Relaxed point defects in ZrNbO4F (P2221)

Each is one defect in a periodic cell, named by the atoms that it adds and removes. Nearby atoms may have rearranged, and its site needn't be the most stable one. Unless it was free, the lattice is the bulk crystal's, which may come from another functional.

One F vacancy (F7Nb8O32Zr8, charge +1), loosely relaxed in r2SCAN+rVV10:
55
Lattice="0 6.2074 -7.216 0 6.2074 7.216 8.2639 6.2074 0" pbc="T T T"
O 0.323 6.971 -5.44
Zr 4.24 9.021 -5.424
O 0.184 4.29 -4.006
O 4.054 10.472 -4.034
O 6.331 12.344 -3.874
Nb 4.552 12.396 -3.66
Nb 0.405 6.222 -3.569
O 2.175 6.294 -3.333
O 4.327 8.145 -3.241
O 8.176 14.355 -3.226
F 2.066 3.445 -1.803
O 4.327 5.486 -1.787
Zr 4.139 9.585 -1.818
Zr 8.256 9.585 -1.798
F 2.065 9.657 -1.813
F 6.197 9.698 -1.805
O 4.333 11.712 -1.811
O 8.06 11.711 -1.807
Zr 8.258 15.779 -1.779
O 4.147 8.142 -0.391
O 8.07 8.149 -0.371
O 8.086 14.343 -0.372
O 4.225 14.358 -0.39
O 1.958 12.505 -0.284
O 1.921 6.289 -0.218
Nb 3.689 6.205 -0.04
Nb 7.885 6.18 0.029
Nb 3.728 12.43 -0.048
Nb 7.843 12.399 0.041
O 6.111 6.11 0.242
O 6.064 12.345 0.255
O 0.08 4.269 0.419
O 3.809 4.252 0.444
O 0.081 10.485 0.413
O 3.948 10.5 0.389
O 0.17 6.891 1.804
O 3.96 6.889 1.795
F 2.066 8.854 1.794
Zr 0.046 9.018 1.829
Zr 4.085 9.017 1.77
F 6.163 8.983 1.824
Zr 8.154 9.022 1.805
O 3.808 13.179 1.823
F 6.232 15.193 1.774
O 0.315 4.25 3.159
O 4.048 10.483 3.188
O 6.283 12.316 3.356
Nb 0.439 6.204 3.638
Nb 4.509 12.387 3.57
O 2.209 6.286 3.814
O 4.308 8.134 3.967
O 8.247 14.348 3.991
Zr 4.137 9.57 5.376
F 6.198 9.706 5.404
O 8.067 11.696 5.387

One F vacancy (F7Nb8O32Zr8, charge -1), loosely relaxed in r2SCAN+rVV10:
55
Lattice="0 6.2074 -7.216 0 6.2074 7.216 8.2639 6.2074 0" pbc="T T T"
O 0.203 6.904 -5.419
Zr 3.802 9.039 -5.427
O 0.108 4.274 -3.994
O 4.071 10.483 -4.005
O 6.326 12.373 -3.801
Nb 4.543 12.399 -3.653
Nb 0.424 6.209 -3.582
O 2.204 6.167 -3.433
O 0.083 8.136 -3.184
O 4.19 8.124 -3.203
F 2.067 3.535 -1.886
Zr 0.001 3.391 -1.792
O 4.309 5.517 -1.807
Zr 4.13 9.598 -1.824
F 6.197 9.667 -1.811
O 4.311 11.723 -1.804
O 8.083 11.723 -1.813
Zr 8.262 15.806 -1.784
F 2.064 9.741 -1.731
O 4.13 8.14 -0.416
O 8.203 8.124 -0.415
O 4.048 14.342 -0.435
O 8.111 14.338 -0.391
O 1.923 6.281 -0.216
O 1.927 12.374 -0.185
Nb 3.702 6.218 -0.045
Nb 7.851 6.212 0.038
Nb 3.706 12.416 -0.035
Nb 7.851 12.399 0.035
O 6.067 6.187 0.174
O 6.068 12.371 0.185
O 0.06 4.275 0.387
O 3.91 4.274 0.358
O 4.02 10.48 0.375
O 8.232 16.689 0.395
Zr 0.328 2.832 1.81
O 0.169 6.895 1.803
O 3.962 6.895 1.796
F 2.066 8.932 1.8
F 6.211 8.872 1.767
Zr 4.185 9.021 1.778
O 3.928 13.112 1.801
F 6.185 15.078 1.834
Zr 8.21 15.228 1.821
O 0.221 4.274 3.24
O 4.163 10.482 3.202
O 6.329 12.396 3.426
Nb 0.43 6.218 3.644
Nb 4.544 12.42 3.561
O 2.208 6.28 3.815
O 0.005 8.141 4.015
O 4.284 8.132 3.989
Zr 4.132 9.598 5.382
F 6.197 9.677 5.408
O 8.085 11.724 5.405

One O vacancy (F8Nb8O31Zr8, charge +1, atomic moments summing to 0.9 μB), loosely relaxed in r2SCAN+rVV10:
55
Lattice="0 6.2074 -7.216 0 6.2074 7.216 8.2639 6.2074 0" pbc="T T T"
O 0.12 6.866 -5.476
F 2.019 8.91 -5.4
Zr 4.066 9.027 -5.398
O 0.03 4.271 -4.015
O 4.167 10.48 -3.995
Nb 0.391 6.197 -3.612
Nb 4.5 12.419 -3.617
O 6.292 12.409 -3.644
O 2.174 6.202 -3.542
O 0.007 8.129 -3.242
O 4.166 8.142 -3.229
F 2.024 3.493 -1.792
O 4.14 5.491 -1.817
Zr 4.069 9.594 -1.824
Zr 8.211 9.586 -1.816
F 2.022 9.703 -1.817
F 6.14 9.735 -1.754
O 8.21 11.682 -1.837
O 4.01 11.752 -1.791
Zr 8.226 15.804 -1.826
O 8.194 8.079 -0.422
O 4.036 8.168 -0.394
O 4.052 14.284 -0.422
O 8.262 14.379 -0.399
Nb 0.096 6.207 -0.001
O 2.004 6.19 -0.013
Nb 3.873 6.206 0.002
O 5.972 6.211 0.023
Nb 7.753 6.205 0.004
Nb 4.522 12.416 -0.003
O 6.304 12.406 -0.007
O 4.031 4.236 0.379
O 8.259 10.443 0.395
O 4.053 10.54 0.405
O 8.191 16.74 0.412
O 4.083 6.934 1.821
F 2.02 8.921 1.784
F 6.161 8.876 1.751
Zr 4.078 9.035 1.812
Zr 8.222 9.025 1.824
O 4.013 13.081 1.781
O 8.217 13.143 1.83
F 6.137 15.086 1.751
Zr 8.208 15.24 1.813
O 0.006 4.272 3.247
O 4.171 10.472 3.215
O 2.166 6.199 3.549
Nb 0.382 6.215 3.611
Nb 4.499 12.411 3.608
O 6.291 12.407 3.613
O 0.013 8.143 4.008
O 4.174 8.142 4.003
Zr 4.082 9.592 5.396
O 0.113 5.548 5.476
F 6.166 9.733 5.468

One Zr vacancy (F8Nb8O32Zr7, charge -4), loosely relaxed in r2SCAN+rVV10:
55
Lattice="0 6.2074 -7.216 0 6.2074 7.216 8.2639 6.2074 0" pbc="T T T"
O 0.001 6.88 -5.413
Zr 4.03 9.031 -5.406
F 2.121 8.878 -5.315
O 0.117 4.312 -4.018
O 4.217 10.475 -3.983
O 2.298 6.212 -3.666
Nb 0.477 6.381 -3.66
O 6.274 12.465 -3.668
Nb 4.493 12.42 -3.623
O 4.194 8.141 -3.176
O 0.231 8.035 -2.816
Zr 8.26 9.661 -1.964
F 2.089 3.506 -1.882
F 6.165 9.779 -1.93
O 8.184 11.787 -1.918
O 4.134 5.501 -1.806
Zr 4.135 9.619 -1.806
O 4.133 11.74 -1.805
F 2.104 9.777 -1.681
Zr 0.007 9.661 -1.645
O 8.036 8.034 -0.795
O 4.075 8.14 -0.436
O 4.065 14.359 -0.418
O 8.199 14.355 -0.229
O 1.95 6.209 -0.074
Nb 3.744 6.22 -0.007
Nb 7.791 6.381 0.048
Nb 7.872 12.245 -0.008
Nb 3.775 12.42 0.013
O 6.046 12.357 -0.007
O 5.97 6.21 0.055
O 8.226 10.423 0.095
O 1.994 12.464 0.06
O 4.035 4.277 0.387
O 4.049 10.474 0.372
O 8.151 16.728 0.407
F 6.146 8.88 1.704
O 0.002 6.756 1.803
O 4.037 6.922 1.808
F 2.098 8.916 1.766
Zr 0.002 8.967 1.802
Zr 4.239 9.032 1.796
O 4.233 13.129 1.797
F 6.171 15.124 1.838
O 4.232 10.486 3.218
O 0.044 4.217 3.511
Nb 0.397 6.039 3.614
O 2.223 6.152 3.612
Nb 4.525 12.428 3.612
O 6.319 12.416 3.681
O 0.069 8.149 3.834
O 4.204 8.153 4.023
Zr 4.134 9.605 5.411
O 0.087 5.579 5.524
F 6.179 9.716 5.486

One Zr vacancy (F8Nb8O32Zr7, charge -3, atomic moments summing to 0.9 μB), loosely relaxed in r2SCAN+rVV10:
55
Lattice="0 6.2074 -7.216 0 6.2074 7.216 8.2639 6.2074 0" pbc="T T T"
Zr 4.03 9.029 -5.407
O 8.263 13.132 -5.413
F 2.121 8.885 -5.303
O 0.116 4.315 -4.025
O 4.22 10.477 -3.98
O 2.287 6.213 -3.688
Nb 0.481 6.37 -3.682
O 6.301 12.46 -3.672
Nb 4.522 12.418 -3.624
O 4.195 8.133 -3.177
O 0.229 8.055 -2.809
Zr 8.262 9.687 -1.996
F 2.087 3.516 -1.904
F 6.172 9.791 -1.946
O 8.207 11.833 -1.914
O 4.133 5.511 -1.806
Zr 4.134 9.618 -1.805
O 4.132 11.749 -1.805
F 2.097 9.79 -1.666
Zr 0.006 9.687 -1.616
O 8.04 8.054 -0.801
O 4.073 8.131 -0.435
O 4.069 14.35 -0.416
O 8.176 14.335 -0.241
O 1.93 6.199 -0.056
Nb 3.726 6.216 -0.003
O 8.244 10.382 0.036
Nb 7.877 12.248 -0.004
O 6.066 12.33 -0.001
Nb 3.746 12.417 0.014
O 5.98 6.211 0.076
Nb 7.786 6.367 0.073
O 1.966 12.46 0.067
O 4.034 4.277 0.381
O 4.047 10.476 0.368
O 8.152 16.729 0.414
F 6.148 8.886 1.689
O 0.002 6.753 1.803
O 4.037 6.912 1.811
F 2.087 8.912 1.759
Zr 0.002 8.956 1.803
Zr 4.24 9.029 1.796
O 4.234 13.12 1.794
F 6.182 15.12 1.847
O 4.235 10.486 3.223
O 0.025 4.177 3.57
Nb 0.392 6.041 3.61
O 2.203 6.125 3.605
Nb 4.543 12.425 3.609
O 6.339 12.408 3.665
O 0.093 8.128 3.848
O 4.2 8.143 4.019
Zr 4.135 9.604 5.41
O 0.065 5.627 5.521
F 6.181 9.726 5.507

One interstitial F atom (F9Nb8O32Zr8, charge +1), loosely relaxed in r2SCAN+rVV10:
57
Lattice="0 6.2074 -7.216 0 6.2074 7.216 8.2639 6.2074 0" pbc="T T T"
O 0.172 6.803 -5.374
Zr 4.17 9.002 -5.419
F 2.125 8.782 -5.255
O 0.146 4.22 -4.009
O 4.213 10.465 -4.006
O 6.397 12.365 -3.681
Nb 4.607 12.391 -3.622
Nb 0.463 6.118 -3.532
O 2.239 6.155 -3.455
O 0.082 8.081 -3.192
O 4.286 8.108 -3.226
Zr 0.02 3.228 -1.852
F 6.239 9.664 -1.88
F 2.087 3.394 -1.816
O 4.339 5.498 -1.799
Zr 0.022 9.594 -1.779
Zr 4.174 9.581 -1.827
F 2.093 9.684 -1.794
O 4.296 11.704 -1.784
O 0.01 5.326 -1.732
O 4.229 8.147 -0.385
O 4.135 14.346 -0.382
O 8.167 14.337 -0.374
O 8.089 8.22 -0.25
O 2 6.321 -0.22
O 1.885 12.508 -0.194
Nb 3.816 6.213 -0.03
Nb 7.87 6.187 0.041
Nb 3.662 12.427 -0.047
Nb 8.166 12.406 0.021
O 6.158 12.6 0.053
O 6.085 6.15 0.177
O 3.99 4.288 0.417
O 0.014 10.473 0.387
O 3.955 10.507 0.4
F 0.651 4.233 0.62
O 6.631 11.324 0.57
O 0.304 6.879 1.797
O 4.049 6.89 1.811
F 2.114 8.919 1.816
Zr 0.047 8.999 1.796
Zr 4.179 9.032 1.783
O 4.047 13.058 1.785
F 6.243 15.086 1.8
F 6.269 8.887 1.851
Zr 0.068 2.677 1.951
O 4.213 10.456 3.222
O 0.14 4.207 3.283
O 6.396 12.383 3.416
Nb 0.462 6.13 3.626
Nb 4.615 12.389 3.562
O 2.236 6.163 3.778
O 0.034 8.07 3.972
O 4.288 8.111 4.009
Zr 4.163 9.579 5.386
F 6.232 9.654 5.43
O 8.126 11.728 5.418

One interstitial O atom (F8Nb8O33Zr8, charge -2), loosely relaxed in r2SCAN+rVV10:
57
Lattice="0 6.2074 -7.216 0 6.2074 7.216 8.2639 6.2074 0" pbc="T T T"
O 2.198 8.222 -6.016
O 8.116 13.083 -5.417
Zr 3.885 9.042 -5.304
O 8.204 10.469 -4.076
O 2.216 6.029 -3.856
O 4.503 10.516 -3.916
Nb 0.438 6.155 -3.667
Nb 4.593 12.422 -3.506
O 0.389 8.118 -3.258
O 6.374 12.592 -3.328
O 3.986 8.15 -3.192
Zr 0.008 3.325 -1.854
F 2.068 3.455 -1.943
Zr 0.005 9.566 -1.875
O 0.18 5.455 -1.838
O 3.983 5.51 -1.833
F 6.204 9.667 -1.774
O 3.983 11.706 -1.767
Zr 4.125 9.617 -1.735
F 2.061 9.705 -1.683
O 4.045 14.176 -0.746
O 8.235 8.026 -0.536
O 8.208 14.265 -0.478
O 4.083 8.11 -0.353
O 6.039 6.15 -0.133
O 6.114 12.297 -0.138
Nb 3.763 6.124 0.045
Nb 7.833 6.163 -0.014
Nb 7.887 12.34 -0.046
O 1.975 6.189 0.144
O 1.832 12.12 0.067
Nb 3.586 12.471 0.06
O 0.041 4.193 0.331
O 4.075 4.168 0.334
O 8.062 16.606 0.333
O 4.093 10.494 0.378
F 6.288 8.896 1.695
Zr 0.433 2.779 1.769
O 4.293 6.797 1.819
F 2.066 8.917 1.759
Zr 4.255 8.985 1.756
O 4.37 13.109 1.771
O 8.136 13.05 1.784
F 6.131 15.09 1.765
Zr 8.197 15.177 1.754
F 2.146 3.864 2.572
O 4.361 10.517 3.17
O 8.107 10.459 3.254
Nb 0.377 6.147 3.58
O 2.164 6.24 3.57
Nb 4.541 12.446 3.609
O 4.142 8.198 3.829
O 6.312 12.551 3.83
O 0.08 8.129 3.924
Zr 4.132 9.583 5.31
O 0.075 5.471 5.406
F 6.198 9.639 5.363

One interstitial O atom (F8Nb8O33Zr8, charge -1, atomic moments summing to 0.9 μB), loosely relaxed in r2SCAN+rVV10:
57
Lattice="0 6.2074 -7.216 0 6.2074 7.216 8.2639 6.2074 0" pbc="T T T"
O 2.093 8.193 -5.978
Zr 3.946 9.027 -5.359
O 8.055 13.08 -5.401
O 4.47 10.475 -3.968
O 8.21 10.46 -4.048
O 2.211 6.042 -3.858
Nb 0.436 6.16 -3.661
Nb 4.583 12.391 -3.56
O 6.355 12.544 -3.344
O 0.333 8.121 -3.248
O 3.989 8.128 -3.219
Zr 0.008 3.34 -1.853
F 2.076 3.416 -1.862
O 0.187 5.468 -1.826
O 3.961 5.496 -1.838
Zr 0.012 9.579 -1.848
Zr 4.131 9.575 -1.78
F 6.2 9.685 -1.812
O 3.967 11.688 -1.812
F 2.072 9.692 -1.723
O 4.148 14.214 -0.624
O 8.161 8.053 -0.515
O 8.182 14.282 -0.458
O 4.077 8.093 -0.385
O 6.041 6.1 -0.153
O 6.091 12.284 -0.146
Nb 3.732 6.133 0.025
Nb 7.823 6.18 -0.013
Nb 3.779 12.418 0.03
Nb 7.878 12.354 -0.041
O 1.947 6.2 0.143
O 1.953 12.423 0.199
O 4.05 4.18 0.331
O 8.253 10.416 0.347
O 8.186 16.641 0.348
O 4.097 10.458 0.365
F 6.276 8.903 1.722
F 6.146 15.127 1.731
Zr 0.235 2.799 1.803
O 4.307 6.82 1.791
F 2.077 8.898 1.77
Zr 4.215 8.97 1.777
O 4.392 13.12 1.773
O 8.111 13.054 1.791
Zr 8.211 15.187 1.766
F 2.11 3.788 2.382
O 4.358 10.495 3.17
O 8.092 10.467 3.271
O 2.183 6.166 3.476
Nb 0.398 6.155 3.584
Nb 4.547 12.426 3.62
O 0.129 8.122 3.935
O 4.129 8.16 3.877
O 6.315 12.535 3.859
Zr 4.142 9.573 5.331
O 0.186 5.496 5.434
F 6.207 9.696 5.38

One interstitial Zr atom (F8Nb8O32Zr9, charge +4), loosely relaxed in r2SCAN+rVV10:
57
Lattice="0 6.2074 -7.216 0 6.2074 7.216 8.2639 6.2074 0" pbc="T T T"
Zr 4.227 8.869 -5.465
O 0.221 6.785 -5.385
F 2.044 8.948 -5.415
O 3.833 10.553 -4.149
O 0.298 4.262 -3.937
O 6.421 12.245 -3.721
Nb 4.661 12.426 -3.66
Nb 0.48 6.176 -3.506
O 4.386 8.167 -3.381
O 2.257 6.354 -3.291
O 8.178 14.352 -3.294
F 2.047 9.581 -1.889
Zr 4.111 9.604 -1.946
O 4.149 11.7 -1.898
O 4.309 5.404 -1.815
F 6.18 9.788 -1.81
Zr 8.245 15.719 -1.795
F 2.05 3.372 -1.726
Zr 8.25 9.605 -1.671
O 8.212 11.697 -1.718
O 4.191 8.148 -0.516
O 8.075 14.29 -0.409
O 1.839 12.56 -0.321
O 4.182 14.35 -0.32
O 7.973 8.171 -0.234
Nb 4.034 6.294 -0.127
Nb 3.615 12.38 -0.108
Nb 7.702 12.431 0.042
Nb 7.92 6.139 0.065
O 5.941 12.245 0.1
O 6.095 6.035 0.184
O 2.137 6.26 0.22
O 3.799 10.465 0.316
O 0.102 10.454 0.406
O 3.765 4.314 0.545
O 0.261 4.35 0.543
Zr 4.044 9.061 1.748
Zr 2.046 4.984 1.801
O 4.181 6.909 1.774
F 2.045 8.698 1.798
Zr 0.045 9.068 1.849
F 6.116 9.09 1.803
O 3.874 12.99 1.77
O 8.163 13.127 1.828
F 6.235 15.304 1.799
Zr 8.126 8.873 1.854
O 0.329 4.314 3.064
O 3.985 10.452 3.187
O 1.952 6.264 3.376
O 6.261 12.235 3.418
Nb 4.435 12.34 3.536
Nb 0.054 6.299 3.725
O 4.288 8.081 4.003
O 8.166 14.36 4.116
Zr 4.115 9.504 5.397
F 6.18 9.653 5.406
O 8.049 11.621 5.417

One interstitial Nb atom (F8Nb9O32Zr8, charge +5), loosely relaxed in r2SCAN+rVV10:
57
Lattice="0 6.2074 -7.216 0 6.2074 7.216 8.2639 6.2074 0" pbc="T T T"
O 7.963 13.003 -5.366
Zr 4.211 8.959 -5.289
F 2.028 9.148 -5.283
O 8.198 10.494 -4.093
O 4.448 10.511 -3.906
O 2.117 6.13 -3.723
Nb 0.257 6.128 -3.573
Nb 4.074 6.152 -3.588
Nb 4.65 12.449 -3.572
O 0.19 8.138 -3.316
O 3.991 8.169 -3.275
O 6.391 12.589 -3.181
Zr 8.248 9.457 -1.872
Zr 4.097 9.7 -1.875
O 3.796 11.868 -1.886
Zr 8.252 15.837 -1.908
F 2.041 3.382 -1.788
F 2.044 9.634 -1.793
F 6.196 9.754 -1.79
O 0.145 5.366 -1.736
O 3.98 5.354 -1.748
O 8.038 14.323 -0.499
O 4.293 8.192 -0.442
O 6.287 6.082 -0.268
O 8.182 8.218 -0.289
O 4.094 14.463 -0.269
O 5.905 12.29 -0.213
Nb 7.666 12.498 -0.16
Nb 4.475 6.338 -0.123
Nb 0.006 12.387 0.002
Nb 3.769 12.431 -0.002
O 2.211 6.548 0.129
O 0.057 10.466 0.297
O 3.924 10.517 0.308
O 1.936 12.596 0.254
O 0.265 4.463 0.655
O 3.767 4.487 0.75
Nb 1.986 5.203 1.332
F 6.14 9.057 1.624
Zr 0.018 9.003 1.733
Zr 4.079 9.025 1.739
O 8.026 13.053 1.705
F 6.214 15.194 1.682
O 4.444 6.88 1.783
F 2.047 8.841 1.762
O 4.294 13.054 1.808
Zr 8.13 8.909 1.897
O 1.914 5.89 3.021
O 4.227 10.517 3.109
O 7.917 10.445 3.275
Nb 7.891 12.406 3.595
O 0.089 8.118 3.871
O 4.024 8.135 3.876
O 6.087 12.55 3.899
O 0.261 5.592 5.344
Zr 4.105 9.453 5.351
F 6.163 9.71 5.402

F in place of one Zr atom (F9Nb8O32Zr7, charge -3), loosely relaxed in r2SCAN+rVV10:
56
Lattice="0 6.2074 -7.216 0 6.2074 7.216 8.2639 6.2074 0" pbc="T T T"
Zr 4.028 9.03 -5.445
O 8.253 13.124 -5.312
F 2.166 8.738 -5.14
O 0.192 4.287 -4.044
O 4.192 10.414 -3.953
Nb 4.469 12.378 -3.684
O 6.247 12.352 -3.698
O 2.262 6.248 -3.61
Nb 0.444 6.287 -3.614
O 4.267 8.063 -3.127
O 0.003 7.676 -2.28
Zr 0.013 3.235 -1.993
F 2.09 3.438 -1.951
F 6.194 9.683 -1.886
O 8.177 11.487 -1.927
O 4.045 11.726 -1.856
O 4.246 5.476 -1.818
Zr 4.151 9.607 -1.823
F 2.099 9.66 -1.616
Zr 0.012 9.774 -1.572
O 8.204 8.093 -0.625
O 4.164 8.198 -0.376
Nb 7.895 12.693 -0.389
O 4.03 14.413 -0.388
O 1.964 6.456 -0.343
O 6.098 12.576 -0.297
Nb 3.733 6.256 -0.082
O 0.128 4.446 -0.02
Nb 3.757 12.441 -0.046
O 1.983 12.47 0.038
O 8.092 14.609 -0.046
O 6.002 6.252 0.083
Nb 7.82 6.368 0.106
O 3.879 4.343 0.429
O 4.145 10.543 0.386
O 8.246 16.857 0.44
F 0.124 3.972 1.354
O 8.251 12.879 1.629
O 4.261 13.113 1.748
O 3.973 6.896 1.775
F 6.133 8.83 1.834
F 2.09 8.891 1.755
Zr 4.231 9.021 1.758
Zr 0.011 8.948 1.9
F 6.17 15.195 1.885
O 4.122 10.448 3.227
Nb 0.3 5.859 3.436
O 2.103 6.033 3.495
O 6.315 12.252 3.49
Nb 4.521 12.39 3.553
O 0.088 3.977 3.668
O 0.017 8.003 3.789
O 4.203 8.091 4.027
Zr 4.133 9.587 5.362
O 8.224 11.872 5.445
F 6.177 9.691 5.556

F in place of one Zr atom (F9Nb8O32Zr7, charge -2, atomic moments summing to 0.9 μB), loosely relaxed in r2SCAN+rVV10:
56
Lattice="0 6.2074 -7.216 0 6.2074 7.216 8.2639 6.2074 0" pbc="T T T"
Zr 4.038 9.015 -5.437
O 8.257 13.141 -5.314
F 2.167 8.755 -5.158
O 0.178 4.289 -4.037
O 4.206 10.419 -3.957
Nb 4.491 12.378 -3.677
O 6.273 12.357 -3.681
Nb 0.428 6.294 -3.606
O 2.24 6.257 -3.592
O 4.264 8.068 -3.151
O 8.242 13.89 -2.274
Zr 0.016 3.247 -2.026
F 2.087 3.435 -1.934
F 6.198 9.68 -1.881
O 8.189 11.488 -1.9
O 4.039 11.73 -1.855
O 4.233 5.486 -1.813
Zr 4.151 9.603 -1.835
F 2.097 9.652 -1.623
Zr 0.014 9.784 -1.602
O 8.183 8.108 -0.631
O 4.158 8.163 -0.39
Nb 7.887 12.717 -0.384
O 4.027 14.385 -0.397
O 1.923 6.409 -0.304
O 6.094 12.561 -0.278
Nb 3.704 6.239 -0.072
O 8.097 14.635 -0.056
O 0.124 4.437 0.016
Nb 3.733 12.426 -0.042
O 1.946 12.456 0.043
O 6.016 6.241 0.093
Nb 7.844 6.383 0.114
O 3.912 4.326 0.411
O 4.126 10.524 0.367
O 8.253 16.858 0.449
F 0.116 3.971 1.369
O 8.244 12.892 1.622
O 4.242 13.092 1.748
O 3.995 6.882 1.773
F 6.14 8.847 1.794
F 2.091 8.886 1.752
Zr 4.235 9.012 1.767
Zr 0.019 8.948 1.902
F 6.183 15.181 1.879
O 4.119 10.451 3.229
Nb 0.312 5.883 3.432
O 2.112 6.048 3.484
O 6.325 12.262 3.498
Nb 4.531 12.388 3.557
O 0.101 3.992 3.654
O 0.032 8.006 3.788
O 4.214 8.095 4.011
Zr 4.136 9.586 5.361
O 8.24 11.884 5.444
F 6.181 9.708 5.559

F in place of one Nb atom (F9Nb7O32Zr8, charge +2), loosely relaxed in r2SCAN+rVV10:
56
Lattice="0 6.2074 -7.216 0 6.2074 7.216 8.2639 6.2074 0" pbc="T T T"
O 7.923 13.144 -5.393
F 2.013 8.845 -5.268
Zr 4.092 8.884 -5.252
O 2.23 6.103 -4.051
O 4.326 10.447 -3.965
O 0.024 4.233 -3.867
Nb 0.46 6.168 -3.694
Nb 4.585 12.33 -3.383
O 6.401 12.433 -3.408
O 4.114 8.042 -3.264
O 0.184 8.076 -3.21
F 2.095 9.688 -2.171
Zr 4.159 9.658 -1.969
O 3.948 5.513 -1.903
Zr 0.062 9.543 -1.89
Zr 0.059 3.412 -1.8
O 0.454 5.545 -1.809
F 6.251 9.666 -1.797
F 2.157 3.205 -1.74
O 4.162 11.633 -1.693
O 6.306 12.739 -0.504
O 0 1.912 -0.334
O 5.884 6.302 -0.282
O 0.108 8.34 -0.271
O 4.354 8.287 -0.26
Nb 8.014 12.528 -0.106
Nb 3.79 6.165 -0.04
Nb 7.689 6.175 -0.029
O 2.065 6.595 0.038
O 3.409 9.418 0.042
O 4.667 15.773 -0.01
F 2.531 11.766 0.18
O 8.189 10.532 0.326
O 3.513 4.185 0.462
O 1.622 12.761 0.509
O 7.965 16.843 0.655
O 4.411 13.136 1.594
O 4.264 6.714 1.826
F 6.136 9.04 1.766
Zr 8.226 9.071 1.759
O 8.195 13.055 1.8
Zr 4.095 8.781 1.943
Zr 8.223 15.205 1.887
F 6.205 15.102 2.091
F 2.03 8.872 2.155
O 4.258 10.409 3.146
O 0.012 4.269 3.204
Nb 4.555 12.4 3.33
O 2.229 6.135 3.555
Nb 0.431 6.186 3.616
O 6.325 12.368 3.653
O 4.14 8.076 3.97
O 0.075 8.081 4.058
Zr 4.168 9.688 5.128
F 6.248 9.604 5.18
O 0.148 5.47 5.487

F in place of one Nb atom (F9Nb7O32Zr8, charge -2), loosely relaxed in r2SCAN+rVV10:
56
Lattice="0 6.2074 -7.216 0 6.2074 7.216 8.2639 6.2074 0" pbc="T T T"
O 1.272 6.083 -5.943
Zr 4.172 8.913 -5.54
F 2.055 8.757 -5.392
O 7.75 13.36 -5.395
O 0.13 4.274 -4.092
O 4.238 10.515 -4.059
Nb 0.486 6.237 -3.802
O 2.251 6.32 -3.535
Nb 4.552 12.394 -3.423
O 6.349 12.386 -3.443
O 4.265 8.15 -3.312
O 0.128 8.138 -3.233
F 2.065 9.641 -2.001
Zr 4.156 9.703 -2.035
Zr 0.057 3.418 -1.907
O 0.177 5.508 -1.933
Zr 0 9.615 -1.855
F 6.268 9.763 -1.938
F 2.133 3.291 -1.846
O 4.19 5.572 -1.799
O 4.13 11.682 -1.726
O 8.173 8.071 -0.536
O 8.035 14.372 -0.459
O 4.532 8.302 -0.402
O 4.781 14.828 -0.256
O 2.048 6.757 -0.207
Nb 7.972 12.408 -0.12
O 5.957 6.086 -0.014
Nb 3.727 6.174 0.028
Nb 7.752 6.215 0.028
O 6.264 12.091 0.011
O 3.742 9.497 0.053
O 0.253 4.248 0.254
O 8.024 16.641 0.268
O 3.474 4.38 0.495
F 2.253 11.252 0.917
Zr 0.021 2.929 1.748
O 0.1 6.889 1.725
Zr 0.012 9.007 1.714
F 6.181 9.352 1.721
O 4.18 13.105 1.673
O 4.196 6.922 1.841
F 2.07 8.828 1.996
Zr 4.161 8.958 2.044
F 6.253 15.195 2.018
O 0.116 4.31 3.182
O 4.102 10.519 3.22
Nb 4.542 12.466 3.405
O 6.355 12.393 3.519
Nb 0.415 6.251 3.592
O 2.209 6.262 3.606
O 0.041 8.155 3.92
O 4.26 8.187 4.047
F 6.262 9.903 5.037
O 0.157 5.577 5.454
Zr 4.208 9.685 5.472

F in place of one Nb atom (F9Nb7O32Zr8, charge +1, atomic moments summing to 0.9 μB), loosely relaxed in r2SCAN+rVV10:
56
Lattice="0 6.2074 -7.216 0 6.2074 7.216 8.2639 6.2074 0" pbc="T T T"
O 7.992 13.17 -5.422
F 2.01 8.836 -5.281
Zr 4.09 8.87 -5.245
O 2.192 6.112 -4.02
O 0.012 4.227 -3.866
O 4.286 10.435 -3.947
Nb 0.422 6.167 -3.701
Nb 4.593 12.315 -3.366
O 6.381 12.377 -3.429
O 4.118 8.039 -3.262
O 0.138 8.074 -3.194
F 2.092 9.682 -2.146
Zr 4.16 9.652 -1.959
O 3.946 5.5 -1.904
Zr 0.052 9.548 -1.888
Zr 0.048 3.427 -1.797
O 0.435 5.535 -1.811
F 6.248 9.643 -1.819
F 2.155 3.213 -1.739
O 4.233 11.601 -1.658
O 8.248 8.127 -0.364
O 6.337 12.766 -0.443
O 5.88 6.297 -0.299
O 0.11 8.379 -0.263
O 4.389 8.272 -0.25
Nb 8.028 12.544 -0.105
Nb 3.805 6.159 -0.035
Nb 7.678 6.204 -0.033
O 2.096 6.634 0.008
O 4.629 15.751 -0.011
O 3.434 9.389 0.052
F 2.542 11.728 0.114
O 8.193 10.537 0.328
O 1.692 12.774 0.398
O 3.51 4.187 0.474
O 7.99 16.886 0.68
O 4.359 13.144 1.605
Zr 8.225 9.086 1.742
O 4.256 6.701 1.834
F 6.136 9.035 1.778
O 8.238 13.08 1.807
Zr 8.225 15.211 1.887
Zr 4.099 8.749 1.954
F 2.036 8.888 2.15
F 6.201 15.116 2.079
O 4.237 10.395 3.144
O 0.023 4.271 3.198
Nb 4.534 12.392 3.332
O 2.223 6.144 3.604
Nb 0.433 6.197 3.615
O 6.297 12.359 3.633
O 4.151 8.067 3.977
O 0.085 8.088 4.058
Zr 4.159 9.69 5.117
F 6.232 9.622 5.197
O 0.131 5.469 5.488
